Relaxed structures: amorphous SiO2/HfO2 with an oxide layer of 75% Y and 25% Be

Each slab has the added oxide between SiO2 below and HfO2 above. Learned potentials melted, quenched and relaxed it. DFT then relaxed only its middle, for up to 12 steps.

A slab (Be2Hf24O107Si24Y6), relaxed in r2SCAN:
163
Lattice="10.5 0 0 0 10.5 0 0 0 29" pbc="T T F"
O 0.076 7.246 5.249
O 2.615 6.814 5.425
O 3.907 4.44 5.83
O 7.717 6.801 5.778
O 5.443 2.107 5.916
O 1.752 9.341 5.891
O 6.523 4.466 5.967
Si 1.427 7.761 6.001
O 3.986 0.092 6.075
O 5.176 6.732 6.067
Si 9.23 7.217 6.178
Si 3.738 6.014 6.258
O 6.92 10.473 6.261
Si 5.208 3.607 6.393
O 9.103 8.836 6.364
Si 6.545 5.991 6.534
Si 5.449 0.635 6.595
Si 2.524 10.424 6.823
O 1.488 1.186 7.049
Si 8.323 10.082 7.032
O 9.348 0.839 7.234
O 9.539 5.99 7.223
O 10.342 3.313 7.263
O 1.266 7.563 7.618
Si 0.108 1.765 7.743
O 3.376 6.123 7.843
O 5.057 3.62 8.009
Si 10.142 4.735 8.043
O 5.37 0.556 8.215
O 6.45 5.825 8.185
O 2.964 9.984 8.342
O 7.96 9.428 8.458
Si 2.001 6.512 8.614
O 1.083 5.178 8.654
Si 5.653 4.68 9.072
Si 4.172 0.146 9.22
O 0.419 1.969 9.272
O 9.166 4.49 9.283
O 2.291 7.298 9.95
Si 8.378 9.508 10.045
O 3.375 1.285 10.107
O 6.784 3.969 10.056
O 4.468 5.02 10.144
O 9.629 0.014 10.253
O 4.742 9.572 10.274
Si 8.337 3.903 10.514
Si 10.161 1.484 10.589
O 8.922 8.143 10.753
O 8.872 2.407 10.893
O 7.166 9.999 10.954
Si 2.582 1.673 11.487
Si 2.152 7.176 11.541
O 0.911 1.568 11.611
Si 3.798 4.645 11.587
Si 5.756 9.476 11.552
O 3.087 3.193 11.748
O 8.634 4.761 11.845
O 2.57 5.668 11.9
O 0.669 7.663 11.942
O 5.765 7.922 12.106
Si 9.636 8.101 12.227
O 3.083 8.237 12.306
O 2.88 0.696 12.713
O 4.854 4.761 12.799
O 5.365 10.4 12.79
Be 4.42 7.798 12.878
O 8.971 6.88 13.073
O 9.742 9.476 13.077
Si 9.351 5.263 13.233
Be 4.132 0.409 13.584
O 0.278 4.753 13.674
Y 1.555 9.498 13.674
Y 6.473 6.109 13.754
O 7.403 1.77 14.145
O 4.557 7.15 14.248
O 8.265 4.889 14.371
O 4.663 1.701 14.51
O 1.222 7.723 14.683
Y 3.983 3.931 14.769
O 3.562 9.862 14.773
Y 9.273 0.534 14.853
Si 6.121 1.148 14.904
O 2.21 2.636 15.33
O 9.634 2.676 15.324
O 5.978 4.456 15.309
O 6.196 10.085 15.394
O 0.735 0.014 15.494
O 6.924 7.397 15.509
Hf 0.745 3.945 15.558
Hf 7.687 3.387 15.653
O 2.43 5.244 15.687
Hf 4.766 8.474 15.691
Hf 1.579 6.976 16.337
Y 2.752 0.82 16.401
O 6.513 1.807 16.421
O 10.389 5.738 16.509
O 3.16 8.141 16.854
O 8.585 0.359 17.017
Si 6.92 7.191 17.086
O 5.344 6.981 17.387
Hf 6.587 0.066 17.528
O 8.207 3.659 17.57
O 0.626 3.615 17.695
O 4.907 9.536 17.66
O 4.282 1.621 17.792
O 0.595 8.371 17.787
O 7.53 8.607 17.774
O 7.787 6.207 18.036
O 1.407 0.869 18.15
Hf 10.237 10.248 18.083
Hf 9.575 5.019 18.17
Hf 4.178 7.981 18.829
O 2.571 6.598 18.868
O 6.416 0.888 19.299
Hf 0.897 2.483 19.308
O 9.75 1.243 19.364
Y 7.943 2.466 19.483
O 9.835 6.545 19.5
Hf 4.616 2.099 19.613
Hf 1.101 7.617 19.591
Hf 8.056 7.692 19.587
O 6.013 3.505 19.841
O 2.658 9.02 19.838
O 9.569 9.126 19.785
O 2.76 3.008 19.886
O 9.761 3.835 19.868
O 6.082 8.169 19.875
O 0.934 0.371 21.482
O 4.425 0.371 21.482
O 7.931 0.367 21.48
O 0.937 5.619 21.463
O 4.421 5.619 21.465
O 7.931 5.613 21.461
O 0.933 3.089 21.675
O 4.433 3.09 21.675
O 7.932 3.084 21.666
O 0.935 8.343 21.665
O 4.431 8.344 21.665
O 7.933 8.339 21.659
Hf 6.183 4.201 21.949
Hf 9.683 4.2 21.949
Hf 2.682 4.207 21.954
Hf 2.683 9.462 21.963
Hf 6.183 9.457 21.957
Hf 9.684 9.456 21.958
Hf 0.934 6.867 23.05
Hf 7.933 6.865 23.045
Hf 0.932 1.619 23.069
Hf 4.432 1.62 23.069
Hf 7.932 1.617 23.066
Hf 4.431 6.868 23.05
O 2.682 0.324 23.445
O 6.183 0.321 23.435
O 9.682 0.319 23.438
O 2.681 5.574 23.428
O 6.181 5.572 23.416
O 9.684 5.569 23.417
O 2.683 2.769 23.488
O 6.186 2.766 23.488
O 9.679 2.765 23.487
O 2.683 8.017 23.482
O 6.185 8.012 23.477
O 9.681 8.01 23.475

A slab (Be2Hf24O107Si24Y6), relaxed in r2SCAN:
163
Lattice="10.5 0 0 0 10.5 0 0 0 29" pbc="T T F"
O 3.533 9.895 5.349
O 1.272 0.677 5.438
O 3.287 2.171 5.405
O 3.229 7.18 5.698
O 9.991 2.781 5.792
O 2.45 4.68 5.915
Si 2.821 0.724 5.952
O 9.232 0.253 6.141
O 5.011 3.895 6.092
Si 0.002 1.269 6.199
O 7.404 2.807 6.248
Si 3.462 3.5 6.311
Si 3.416 8.642 6.379
Si 2.376 6.126 6.61
Si 8.826 3.444 6.72
O 8.62 5.064 6.818
O 0.836 6.633 6.772
Si 6.089 3.212 7.096
O 1.993 8.897 7.175
O 4.726 8.61 7.312
O 7.237 9.408 7.266
Si 8.752 9.887 7.44
O 6.768 6.92 7.512
O 3.221 0.674 7.558
O 9.786 8.64 7.613
Si 0.744 7.982 7.702
O 0.48 1.343 7.758
O 5.498 1.942 7.918
O 3.233 3.182 7.911
Si 7.53 5.58 7.934
Si 6.188 8.374 7.93
O 6.457 4.384 8.147
O 3.021 6.167 8.124
O 9.069 2.975 8.261
Si 3.953 1.817 8.46
O 8.807 0.345 8.76
Si 9.789 1.639 8.819
O 8.497 6.034 9.173
O 1.103 7.544 9.236
Si 2.373 6.559 9.546
O 5.91 8.372 9.517
O 3.777 1.664 10.036
O 10.343 1.851 10.316
O 1.865 5.23 10.315
O 3.518 7.308 10.388
Si 4.752 8.315 10.659
Si 8.522 6.296 10.755
O 4.229 9.801 10.817
O 7.855 7.67 11.208
O 7.667 5.024 11.282
Si 3.62 0.694 11.364
O 9.999 6.406 11.434
O 2.084 0.488 11.764
Si 10.202 2.338 11.834
Si 1.906 4.677 11.829
O 5.415 7.809 12.05
O 8.645 2.714 12.137
O 0.62 3.639 12.166
O 3.246 4.005 12.268
Be 0.993 10.19 12.371
Si 7.607 3.954 12.459
Si 6.96 8.15 12.477
O 4.508 1.22 12.61
Si 0.323 7.128 12.639
O 0.748 8.676 12.551
O 6.227 3.227 12.72
O 7.284 9.68 12.691
O 1.579 6.003 12.807
O 10.373 1.035 12.873
Y 6.706 1.081 13.249
O 8.066 4.702 13.819
O 7.3 7.252 13.775
Y 4.27 3.158 13.914
O 10.163 6.91 14.11
Si 9.943 1.181 14.549
Si 7.111 5.854 14.567
O 5.51 5.531 14.67
O 8.368 1.414 14.767
O 4.951 8.978 14.84
Y 0.493 4.928 14.881
O 0.219 2.526 15.065
O 2.522 3.982 15.086
O 3.043 1.368 15.203
O 5.694 1.587 15.176
Y 3.94 7.165 15.166
O 0.04 10.359 15.179
Y 0.37 8.332 15.629
Hf 4.471 0.063 15.806
O 7.935 5.902 15.938
O 1.831 6.426 15.882
O 2.514 8.966 16.012
Hf 1.901 2.51 16.263
Y 7.292 1.961 16.841
O 0.701 4.361 17.022
O 6.183 10.375 17.194
O 6.098 3.981 17.293
O 9.421 7.94 17.338
O 4 7.12 17.464
O 8.808 0.341 17.648
O 3.314 3.442 17.641
O 8.707 3.596 17.555
O 3.661 0.091 17.722
Hf 2.401 5.392 17.737
Hf 7.576 5.269 17.763
O 6.787 7.276 17.816
Hf 2.67 8.769 17.99
Hf 7.654 9.11 17.951
O 1.055 1.907 18.285
O 1.539 7.003 18.573
O 0.919 9.395 18.712
O 6.151 1.951 18.945
Be 2.389 2.824 18.924
Hf 10.212 3.739 18.927
Hf 5.058 3.708 19.037
Hf 5.102 0.268 19.144
Hf 10.172 0.468 19.065
Hf 10.233 7.516 19.117
Hf 5.277 7.141 19.18
O 1.609 4.221 19.272
O 9.267 5.639 19.292
O 6.342 5.365 19.44
O 3.836 5.516 19.47
O 6.324 9.137 19.458
O 3.832 8.883 19.638
O 8.993 9.111 19.638
O 3.618 2.107 19.678
O 9.237 2.114 19.714
O 4.985 0.296 21.271
O 10.236 0.286 21.285
O 4.986 3.793 21.272
O 10.238 3.788 21.288
O 4.987 7.295 21.268
O 10.238 7.29 21.288
O 2.458 0.29 21.466
O 7.71 0.299 21.478
O 2.461 3.793 21.47
O 7.712 3.796 21.476
O 2.458 7.293 21.465
O 7.714 7.298 21.477
Hf 3.576 9.043 21.75
Hf 3.577 2.042 21.753
Hf 8.829 2.046 21.772
Hf 3.576 5.545 21.752
Hf 8.829 5.546 21.772
Hf 8.828 9.048 21.771
Hf 0.996 0.288 22.865
Hf 6.237 0.298 22.86
Hf 0.998 3.789 22.867
Hf 6.238 3.797 22.859
Hf 0.996 7.291 22.867
Hf 6.238 7.297 22.857
O 4.947 2.049 23.228
O 10.206 2.04 23.241
O 4.946 5.55 23.226
O 10.201 5.538 23.245
O 4.946 9.047 23.224
O 10.201 9.046 23.244
O 2.148 2.039 23.284
O 7.389 2.049 23.294
O 2.144 5.544 23.284
O 7.386 5.548 23.289
O 2.145 9.037 23.285
O 7.386 9.049 23.29

A slab (Be2Hf24O107Si24Y6), relaxed in r2SCAN:
163
Lattice="10.5 0 0 0 10.5 0 0 0 29" pbc="T T F"
O 6.418 1.572 5.406
O 6.151 4.342 5.432
O 4.098 6.416 5.407
O 1.29 6.825 5.452
O 8.534 3.008 5.579
O 9.166 7.465 5.552
O 7.341 9.453 5.713
O 0.769 2.7 5.978
Si 6.956 3.012 5.976
O 10.021 4.987 6.041
Si 5.498 5.743 6.04
O 6.619 6.899 5.984
O 4.811 10.078 5.971
Si 2.75 7.057 6.146
Si 6.309 0.128 6.166
Si 10.364 6.546 6.182
Si 7.791 7.989 6.266
O 2.642 0.963 6.436
Si 9.867 3.431 6.387
O 2.774 8.665 6.377
Si 3.431 10.082 6.8
Si 2.055 2.389 6.934
O 3.116 3.634 6.955
O 5.06 5.32 7.546
O 2.64 6.227 7.54
O 6.863 2.955 7.609
O 6.517 0.387 7.751
O 10.346 6.828 7.793
Si 3.524 4.917 7.899
O 8.091 8.083 7.874
O 9.66 3.035 7.962
O 3.594 10.123 8.407
O 1.585 2.335 8.493
Si 6.589 1.735 8.636
Si 9.029 7.041 8.713
O 8.13 5.674 8.887
Si 0.106 2.472 9.155
O 5.188 2.004 9.379
O 3.549 5.045 9.531
O 10.173 1.039 9.738
O 7.708 1.571 9.74
O 9.75 7.778 9.93
Si 3.367 9.448 9.938
O 3.856 7.855 10.014
O 5.916 6.33 10.144
Si 4.333 6.311 10.344
O 0.073 3.561 10.377
Si 7.347 5.615 10.384
Si 8.81 0.802 10.634
O 4.121 0.072 10.832
O 1.922 9.315 10.753
Si 4.679 1.608 10.858
O 7.203 4.182 11.032
O 8.498 9.845 11.164
O 3.764 2.764 11.389
Si 9.694 7.197 11.402
Be 3.256 4.146 11.537
O 8.214 6.542 11.492
O 0.261 5.946 11.561
Si 0.383 4.304 11.753
O 3.874 5.695 11.791
O 5.925 1.452 11.954
O 8.935 1.66 12.024
O 1.888 4.245 12.254
Si 1.311 9.364 12.281
O 10.445 8.264 12.385
Y 7.596 3.093 12.766
O 0.693 0.172 12.885
O 9.884 4.002 13.041
Y 2.213 6.486 13.046
O 5.669 9.455 13.149
Si 5.793 0.512 13.315
O 5.975 6.775 13.291
Y 9.084 10.209 13.285
Be 6.525 8.209 13.396
O 2.25 8.631 13.403
O 7.18 0.961 14.078
O 7.908 8.422 14.114
O 4.606 1.219 14.197
O 5.933 3.633 14.313
Si 10.111 4.715 14.567
Hf 5.312 5.637 14.598
O 0.927 5.673 14.621
O 8.723 5.469 14.779
O 3.429 6.171 14.803
Si 4.804 2.61 15.018
O 3.519 3.558 15.035
O 9.53 0.338 15.416
O 0.228 3.564 15.562
Y 1.68 9.161 15.737
Hf 8.27 7.336 15.773
Hf 2.328 4.787 16.104
O 6.204 6.652 16.054
O 10.239 7.927 16.091
Y 7.432 0.487 16.264
O 1.694 0.624 16.352
Hf 0.067 1.708 16.415
O 5.359 2.176 16.496
O 3.376 8.441 16.904
O 8.563 2.109 17.026
O 7.732 8.914 17.013
O 3.903 5.489 17.338
O 8.8 6.097 17.412
O 2.424 3.318 17.531
Hf 4.97 7.242 17.635
O 1.338 5.888 17.707
Hf 10.477 7.302 17.997
O 1.212 8.849 18.291
O 0.158 1.798 18.447
Hf 5.299 2.4 18.496
O 5.146 9.104 18.5
O 6.668 0.954 18.608
O 6.752 3.687 18.73
O 6.442 6.846 18.943
Hf 3.124 9.218 18.854
Hf 8.535 2.079 19.034
Hf 2.736 5.25 19.132
Hf 7.901 5.471 19.094
Hf 1.924 2.3 19.186
Y 7.264 9.183 19.166
O 3.538 0.733 19.262
O 3.595 7.215 19.45
O 4.041 3.68 19.581
O 9.159 3.921 19.642
O 9.205 7.273 19.594
O 8.966 0.239 19.657
O 1.382 4.005 19.846
O 2.69 2.095 21.236
O 7.94 2.095 21.239
O 2.69 5.597 21.236
O 7.94 5.596 21.238
O 2.691 9.095 21.236
O 7.94 9.094 21.238
O 5.219 2.094 21.434
O 10.467 2.092 21.439
O 5.219 5.593 21.433
O 10.468 5.592 21.437
O 5.218 9.095 21.433
O 10.468 9.093 21.436
Hf 4.107 0.345 21.721
Hf 9.357 0.341 21.723
Hf 4.107 3.845 21.719
Hf 9.356 3.842 21.724
Hf 4.106 7.344 21.719
Hf 9.356 7.342 21.724
Hf 1.443 2.092 22.823
Hf 6.692 2.093 22.824
Hf 1.444 5.591 22.823
Hf 6.693 5.593 22.824
Hf 1.444 9.091 22.823
Hf 6.692 9.094 22.823
O 0.298 0.341 23.249
O 2.74 0.344 23.193
O 5.547 0.345 23.245
O 7.989 0.343 23.196
O 2.739 3.844 23.192
O 5.547 3.845 23.247
O 7.988 3.845 23.197
O 0.3 7.342 23.248
O 2.74 7.345 23.195
O 5.548 7.345 23.245
O 7.989 7.344 23.198
O 0.298 3.842 23.251

A slab (Be2Hf24O107Si24Y6), relaxed in r2SCAN:
163
Lattice="10.5 0 0 0 10.5 0 0 0 28" pbc="T T F"
O 2.559 4.74 5.087
O 4.433 6.752 5.1
O 5.259 4.156 5.156
O 10.474 4.151 5.423
Si 4.066 5.213 5.534
O 2.59 8.597 5.533
O 5.955 1.586 5.641
O 5.133 9.379 5.596
O 7.864 3.404 5.834
O 10.284 9.016 5.811
Si 4.122 8.143 5.939
Si 6.244 3.152 6.021
Si 1.242 4.993 6.038
O 0.971 6.608 6.069
O 7.634 10.082 6.097
Si 1.165 8.214 6.241
Si 6.064 0.06 6.255
Si 9.262 3.897 6.498
Si 8.955 9.348 6.737
O 3.843 5.244 7.133
O 9.126 5.378 7.14
O 8.441 7.936 7.311
O 4.256 7.725 7.538
O 5.896 3.523 7.566
O 1.379 4.453 7.59
O 9.848 2.943 7.713
O 5.434 0.229 7.754
O 1.408 8.662 7.774
O 6.817 6.023 7.914
Si 8.358 6.497 7.99
O 9.446 10.3 7.951
Si 3.867 6.323 8.327
Si 6.134 4.733 8.628
Si 0.545 3.571 8.687
O 7.289 0.516 9.204
O 2.585 6.743 9.194
O 4.822 5.535 9.313
Si 1.756 8.147 9.278
Si 5.827 10.349 9.269
Si 8.797 0.083 9.373
O 1.529 2.48 9.361
O 8.685 6.623 9.599
O 5.786 8.777 9.756
O 10.47 4.496 9.858
O 0.427 7.677 10.028
O 6.787 4.361 10.063
O 8.736 9.199 10.167
O 2.449 9.29 10.21
O 9.504 1.224 10.251
O 5.073 0.659 10.457
Si 9.403 7.793 10.473
Si 2.269 2.538 10.825
O 3.614 3.342 10.856
Si 5.607 8.155 11.3
Si 10.434 4.096 11.422
O 2.313 1.072 11.495
O 8.997 3.313 11.647
Y 4.631 5.072 11.556
O 6.531 6.865 11.645
O 4.148 7.513 11.601
Si 8.816 1.677 11.662
Si 2.116 9.985 11.666
O 7.281 1.261 11.828
Si 5.816 0.566 11.917
O 1.223 3.291 11.86
O 0.599 9.528 12.009
Y 7.774 5.194 12.113
O 9.244 7.71 12.097
O 10.167 5.412 12.257
O 5.938 9.467 12.253
O 9.71 1.172 12.838
O 5.007 1.376 13.036
O 6.073 4.041 13.035
Si 10.339 8.526 13.034
O 2.935 9.721 13.053
O 3.806 5.469 13.479
Be 0.393 5.929 13.512
O 0.922 7.394 13.552
Be 5.41 2.743 13.67
Y 3.262 7.511 13.65
O 9.654 9.28 14.262
Y 3.076 1.148 14.384
O 8.039 5.344 14.536
Hf 9.645 0.762 14.74
O 0.257 5.148 14.765
O 0.995 1.536 14.872
O 4.539 2.857 14.953
Y 5.534 5.22 14.964
O 8.05 1.872 15.059
O 4.686 7.364 15.175
Si 9.336 5.133 15.488
O 9.428 3.837 16.519
O 3.02 1.159 16.652
O 6.226 3.821 16.733
O 9.412 6.305 16.7
O 2.656 9.014 16.735
O 9.657 1.113 16.876
Y 1.019 2.551 16.916
O 2.831 3.791 16.861
O 6.304 6.414 16.913
O 6.268 8.957 16.922
O 6.132 1.245 16.964
Hf 7.836 2.397 17.001
O 2.639 6.532 16.971
O 9.721 8.834 16.992
Hf 4.505 2.612 17.129
Hf 4.456 7.8 17.137
Hf 7.904 7.844 17.334
Hf 1.037 7.876 17.307
Hf 2.71 5.111 18.387
Hf 6.188 10.394 18.438
Hf 2.76 10.473 18.36
O 0.859 4.105 18.508
Hf 6.236 5.102 18.454
Hf 9.64 5.089 18.479
Hf 9.735 10.374 18.47
O 7.969 3.966 18.607
O 4.423 9.3 18.598
O 4.52 4.023 18.663
O 1.049 9.272 18.708
O 1.026 1.274 18.788
O 7.978 1.272 18.82
O 0.805 6.605 18.844
O 4.491 6.553 18.823
O 7.962 9.263 18.758
O 4.399 1.335 18.87
O 7.988 6.562 18.902
O 2.705 0.17 20.537
O 6.204 0.171 20.537
O 9.707 0.171 20.537
O 2.704 5.421 20.535
O 6.205 5.422 20.536
O 9.706 5.421 20.534
O 2.705 2.696 20.729
O 6.205 2.697 20.731
O 9.703 2.697 20.729
O 2.704 7.948 20.727
O 6.205 7.948 20.73
O 9.704 7.947 20.729
Hf 0.953 1.582 21.019
Hf 4.454 1.581 21.02
Hf 7.954 1.582 21.02
Hf 0.954 6.832 21.017
Hf 4.454 6.833 21.018
Hf 7.954 6.833 21.018
Hf 2.705 4.168 22.118
Hf 6.205 4.168 22.119
Hf 9.705 4.168 22.118
Hf 2.705 9.418 22.119
Hf 6.206 9.418 22.12
Hf 9.706 9.418 22.12
O 0.956 0.212 22.494
O 4.455 0.212 22.495
O 7.954 0.21 22.494
O 0.954 3.021 22.541
O 4.455 3.021 22.544
O 7.954 3.02 22.547
O 0.954 5.462 22.492
O 4.454 5.462 22.492
O 7.957 5.461 22.491
O 0.955 8.27 22.543
O 4.454 8.27 22.544
O 7.955 8.27 22.546

A slab (Be2Hf24O107Si24Y6), relaxed in r2SCAN:
163
Lattice="10.5 0 0 0 10.5 0 0 0 29" pbc="T T F"
O 8.712 0.802 5.33
O 0.924 1.578 5.445
O 3.571 0.845 5.497
O 3.072 6.178 5.486
O 9.361 3.34 5.572
O 2.744 3.464 5.586
O 6.132 10.405 5.728
O 8.337 8.736 5.771
Si 9.87 1.815 5.91
O 0.664 5.128 5.893
Si 2.43 1.911 6.014
O 8.807 6.131 5.981
O 4.128 8.732 5.956
Si 2.249 4.91 6.134
Si 7.721 10.218 6.073
Si 9.651 4.77 6.316
Si 4.583 10.281 6.255
Si 3.612 7.319 6.542
Si 8.448 7.494 6.812
O 4.711 6.505 7.42
O 9.931 1.533 7.513
O 7.008 7.413 7.506
O 2.51 1.845 7.641
O 2.352 7.602 7.552
O 7.852 10.403 7.686
O 2.392 4.998 7.759
O 4.439 0.126 7.858
O 9.295 4.494 7.888
O 9.434 7.773 8.09
O 7.606 2.42 8.182
O 6.715 4.896 8.27
Si 6.062 6.389 8.281
Si 8.604 1.15 8.367
Si 7.96 3.932 8.641
Si 2.115 6.365 8.591
Si 3.667 1.329 8.66
O 4.771 2.489 9.036
O 0.684 6.505 9.338
Si 9.99 7.575 9.629
O 2.874 0.547 9.795
O 3.183 6.232 9.797
O 6.051 6.802 9.819
O 8.737 1.138 10.007
O 8.361 3.808 10.199
O 8.68 7.065 10.44
O 0.144 8.751 10.605
Si 4.964 2.725 10.687
Si 8.095 2.368 10.913
O 4.655 4.281 10.954
Si 7.171 6.933 11.02
O 6.465 2.261 11.071
Si 3.722 5.624 11.176
Si 3.173 0.29 11.341
O 4.183 9.556 11.632
O 4.062 1.672 11.678
O 6.617 8.35 11.694
O 4.418 6.878 11.91
O 1.712 0.024 11.969
O 7.067 5.737 12.044
Si 0.561 9.33 12.127
O 2.573 5.177 12.193
Si 5.066 8.308 12.161
O 8.665 2.472 12.405
O 9.721 9.879 12.945
O 1.149 8.247 13.191
Y 7.855 4.489 13.515
Si 2.652 4.655 13.737
O 3.485 3.297 13.816
O 9.442 6.042 13.755
O 5.047 8.373 13.799
Y 8.442 0.989 13.966
O 1.095 4.469 14.102
O 6.377 0.071 14.162
Y 4.577 1.628 14.423
Y 9.795 8.099 14.483
O 6.767 2.584 14.565
O 2.909 0.131 14.815
Si 10.451 5.319 14.831
O 3.205 5.801 14.785
Si 6.125 9.144 14.829
O 7.528 8.348 15.01
O 6.768 5.114 15.25
Y 3.204 8.02 15.239
O 10 1.368 15.37
O 9.489 4.124 15.41
O 0.418 6.562 15.769
Hf 1.33 0.602 15.889
O 0.427 9.297 16.104
O 1.559 2.641 16.221
O 5.237 8.969 16.157
O 4.462 3.92 16.259
Be 3.707 5.346 16.291
Hf 6.429 3.458 16.369
Y 6.599 6.794 16.531
O 4.436 6.655 16.794
O 4.994 1.658 16.939
Hf 10.112 2.954 16.97
O 8.109 2.447 17.285
Hf 3.16 2.866 17.448
O 2.544 8.218 17.353
O 2.632 4.879 17.506
O 2.503 0.788 17.639
O 9.017 7.591 17.709
O 6.656 4.88 17.839
Hf 0.626 8.316 17.871
O 9.543 4.646 18.026
O 10.291 1.096 18.075
Be 9.601 6.155 18.456
O 6.103 7.564 18.607
Hf 4.118 7.799 18.573
O 6.856 10.177 18.573
Hf 5.203 0.906 18.813
O 1.356 3.092 18.85
O 0.605 6.529 18.91
Hf 8.33 1.047 18.964
Hf 7.88 4.195 19.189
Hf 7.82 8.236 19.23
Hf 1.483 0.955 19.321
O 6.606 2.299 19.287
Hf 1.862 5.033 19.278
O 1.13 9.542 19.283
O 3.787 2.345 19.43
O 4.195 9.693 19.53
O 3.556 6.21 19.64
O 8.575 6.199 19.698
O 9.068 9.741 19.706
O 9.166 2.712 19.78
O 2.515 0.949 21.295
O 7.768 0.943 21.294
O 2.516 4.436 21.286
O 7.77 4.455 21.286
O 2.521 7.926 21.292
O 7.773 7.954 21.284
O 5.04 0.946 21.489
O 10.294 0.945 21.5
O 5.045 4.445 21.474
O 10.293 4.447 21.488
O 5.046 7.942 21.475
O 10.3 7.948 21.485
Hf 3.924 2.697 21.776
Hf 9.181 2.697 21.778
Hf 3.925 6.192 21.77
Hf 9.181 6.2 21.771
Hf 3.932 9.691 21.773
Hf 9.181 9.695 21.783
Hf 1.265 0.943 22.884
Hf 6.512 0.947 22.874
Hf 1.265 4.444 22.875
Hf 6.509 4.45 22.866
Hf 1.264 7.939 22.877
Hf 6.514 7.945 22.866
O 7.801 2.704 23.24
O 2.554 6.183 23.246
O 7.801 6.204 23.237
O 2.556 9.687 23.24
O 7.804 9.696 23.25
O 0.114 2.698 23.308
O 2.555 2.696 23.252
O 5.362 2.703 23.299
O 0.111 6.198 23.304
O 5.36 6.196 23.295
O 0.116 9.69 23.314
O 5.365 9.693 23.298

A slab (Be2Hf24O107Si24Y6), relaxed in r2SCAN:
163
Lattice="10.5 0 0 0 10.5 0 0 0 29" pbc="T T F"
O 4.519 5.859 5.323
O 4.384 8.617 5.425
O 6.736 7.377 5.462
O 4.951 3.143 5.658
O 8.844 5.83 5.801
Si 5.155 7.275 5.846
O 5.227 0.574 5.86
O 8.979 3.137 6
O 2.621 10.382 6.112
O 0.638 4.596 6.257
Si 4.517 4.554 6.314
Si 4.161 9.939 6.332
Si 8.043 7.101 6.397
O 8.569 0.456 6.506
Si 9.541 4.578 6.516
O 9.036 8.365 6.459
O 1.422 2.11 6.567
Si 5.426 1.963 6.675
Si 8.461 1.982 7.021
O 3.075 4.313 7.008
Si 1.598 0.597 7.148
Si 1.624 3.633 7.122
O 6.899 2.22 7.24
Si 9.264 9.726 7.296
O 0.322 10.137 7.34
O 5.689 4.797 7.421
O 5.017 7.252 7.473
O 7.51 6.721 7.895
O 4.508 1.939 8.029
O 4.37 9.854 7.971
O 9.303 4.631 8.15
Si 6.006 6.187 8.194
O 9.339 2.092 8.403
O 2.257 0.732 8.626
O 1.1 3.578 8.675
Si 3.866 0.668 8.812
O 8.564 9.489 8.763
Si 10.008 3.449 9.035
O 5.708 5.887 9.74
O 4.42 0.724 10.311
Si 8.683 9.673 10.369
O 10.202 9.199 10.649
O 9.906 3.481 10.655
O 8.401 0.652 10.903
O 3.341 6.035 11.095
Si 4.933 6.177 11.125
O 7.609 8.694 11.131
O 0.926 5.517 11.448
O 5.204 7.728 11.447
O 1.803 8.085 11.688
Si 4.956 1.022 11.797
O 1.738 2.87 11.777
Si 0.561 4.009 11.804
Si 0.665 9.222 11.937
O 1.334 0.233 11.992
O 5.897 2.364 11.972
Si 2.1 6.523 12.034
Si 6.335 8.663 12.117
O 5.446 5.09 12.235
Y 8.687 2.181 12.274
O 5.714 10.197 12.338
Si 2.076 1.511 12.631
O 3.668 1.267 12.727
Si 5.996 3.744 12.942
O 10.202 3.812 13.123
O 7.599 3.866 13.116
O 10.306 8.948 13.243
O 2.242 6.314 13.613
O 6.468 8.151 13.625
O 9.447 1.544 14.244
O 1.667 1.722 14.175
O 5.401 3.531 14.421
Be 10.417 8.089 14.441
Y 8.941 4.414 14.91
O 9.544 6.839 14.853
O 6.414 0.95 14.969
Y 5.563 9.476 15.044
Si 0.363 1.792 15.093
Be 6.243 2.468 15.243
O 7.403 5.94 15.586
O 0.807 8.376 15.63
Y 5.276 5.975 15.777
Y 2.087 6.542 15.781
O 4.061 7.932 15.846
O 0.157 3.216 15.853
Si 8.34 7.216 15.884
O 7.573 8.692 15.896
O 7.526 3.016 15.964
Y 8.359 0.808 16.05
O 0.242 0.587 16.162
O 3.562 4.833 16.215
Hf 0.715 9.403 17.322
O 1.325 5.28 17.471
O 8.768 7.243 17.48
O 5.679 9.939 17.492
O 2.515 10.277 17.467
O 9.056 4.635 17.629
O 5.741 4.761 17.633
O 5.516 2.253 17.651
O 5.682 7.375 17.749
O 9.084 9.86 17.714
O 9.004 2.045 17.85
O 2.143 2.547 17.806
Hf 3.906 3.619 17.8
O 2.106 7.758 17.805
Hf 0.298 3.554 18.017
Hf 3.92 8.758 18.008
Hf 7.355 3.504 18.065
Hf 7.325 8.77 18.131
Hf 5.594 0.937 19.238
Hf 2.252 1.012 19.213
O 3.691 5.055 19.18
Hf 9.118 6.079 19.245
Hf 1.859 6.251 19.223
O 0.568 10.288 19.231
Hf 9.243 0.739 19.346
Hf 5.572 6.071 19.288
O 7.355 4.996 19.52
O 3.942 10.241 19.474
O 7.337 10.28 19.48
O 0.266 4.886 19.626
O 0.339 2.236 19.694
O 3.913 2.303 19.699
O 7.237 2.304 19.719
O 0.209 7.456 19.656
O 3.902 7.532 19.67
O 7.377 7.521 19.715
O 2.091 1.119 21.379
O 5.583 1.117 21.38
O 9.078 1.117 21.381
O 2.088 6.375 21.354
O 5.581 6.371 21.358
O 9.079 6.372 21.355
O 2.088 3.646 21.564
O 5.583 3.643 21.574
O 9.084 3.643 21.57
O 2.09 8.902 21.552
O 5.593 8.9 21.555
O 9.088 8.901 21.553
Hf 0.339 7.786 21.832
Hf 3.839 7.783 21.834
Hf 7.338 7.782 21.837
Hf 0.336 2.531 21.861
Hf 3.835 2.528 21.866
Hf 7.333 2.529 21.867
Hf 2.087 5.124 22.943
Hf 9.085 5.123 22.945
Hf 5.583 5.124 22.95
Hf 2.091 10.361 22.956
Hf 5.59 10.361 22.959
Hf 9.088 10.361 22.958
O 0.337 1.157 23.331
O 3.837 1.155 23.34
O 7.333 1.158 23.342
O 0.335 6.415 23.304
O 3.833 6.415 23.311
O 7.333 6.416 23.313
O 0.338 3.976 23.379
O 3.832 3.973 23.386
O 7.335 3.976 23.385
O 0.34 9.213 23.37
O 3.841 9.212 23.37
O 7.342 9.213 23.376
